Relaxed crystal structures

LiHSO4 (P21/c), relaxed in r2SCAN+rVV10:
{"group": "P2_1/c", "cell": {"a": 4.928, "b": 7.199, "c": 8.563, "beta": 92.77}, "sites": [["Li", "4e", 0.0128, 0.1978, 0.0047], ["H", "4e", 0.3427, 0.6166, 0.2684], ["S", "4e", 0.2901, 0.5164, 0.7887], ["O", "4e", 0.1793, 0.5083, 0.6265], ["O", "4e", 0.1936, 0.1336, 0.3825], ["O", "4e", 0.2506, 0.7001, 0.8582], ["O", "4e", 0.3955, 0.0024, 0.7165]]}

Li2SO4·H2O (P21), relaxed in r2SCAN+rVV10:
{"group": "P2_1", "cell": {"a": 5.401, "b": 4.757, "c": 8.043, "beta": 106.81}, "sites": [["S", "2a", 0.285, 0, 0.2069], ["O", "2a", 0.0138, 0.0826, 0.1777], ["O", "2a", 0.4436, 0.1104, 0.3769], ["O", "2a", 0.385, 0.1158, 0.0675], ["O", "2a", 0.3107, 0.6889, 0.2087], ["O", "2a", 0.9148, 0.4902, 0.4091], ["Li", "2a", 0.3042, 0.5002, 0.9906], ["Li", "2a", 0.5566, 0.4938, 0.3951], ["H", "2a", -0.0227, 0.4368, 0.3119], ["H", "2a", -0.0028, 0.6671, 0.4574]]}

LiOH·H2O (Pm), relaxed in r2SCAN:
{"group": "Pm", "cell": {"a": 3.174, "b": 3.428, "c": 4.371, "beta": 108.28}, "sites": [["Li", "1a", 0, 0, 0], ["O", "1a", 0.6175, 0, 0.2759], ["O", "1b", 0.944, 0.5, 0.7509], ["H", "2c", 0.7202, 0.2203, 0.4322], ["H", "1b", 0.2481, 0.5, 0.7491]]}

LiOH·H2O (Ama2), relaxed in r2SCAN+rVV10:
{"group": "Ama2", "cell": {"a": 6.812, "b": 3.133, "c": 8.337}, "sites": [["Li", "4a", 0, 0, 0], ["O", "4a", 0, 0, 0.3623], ["O", "4b", 0.25, 0.0742, 0.1234], ["H", "4b", 0.25, 0.3828, 0.1153], ["H", "8c", 0.1105, 0.0224, 0.2832]]}

LiOH·2H2O (Ama2), relaxed in r2SCAN+rVV10:
{"group": "Ama2", "cell": {"a": 11.127, "b": 4.989, "c": 4.989}, "sites": [["Li", "4a", 0, 0, 0], ["O", "8c", 0.0845, 0.2466, 0.245], ["O", "4b", 0.25, 0.0725, 0.5707], ["H", "4b", 0.25, 0.2092, 0.7077], ["H", "8c", 0.1423, 0.1609, 0.3739], ["H", "8c", 0.1423, 0.3755, 0.1591]]}

LiOH·2H2O (I4cm), relaxed in r2SCAN+rVV10:
{"group": "I4cm", "cell": {"a": 6.819, "c": 5.495}, "sites": [["Li", "4b", 0.5, 0, 0.25], ["O", "8c", 0.145, 0.645, -0.0024], ["O", "4a", 0, 0, 0.0623], ["H", "4a", 0, 0, 0.239], ["H", "16d", 0.2874, 0.6144, 0.0208]]}

LiOH·2H2O (P4mm), relaxed in r2SCAN+rVV10:
{"group": "P4mm", "cell": {"a": 4.263, "c": 4.03}, "sites": [["Li", "1b", 0.5, 0.5, 0.925], ["O", "2c", 0.5, 0, 0.0273], ["O", "1a", 0, 0, 0.3832], ["H", "1a", 0, 0, 0.6215], ["H", "4e", 0.3168, 0, 0.1845]]}
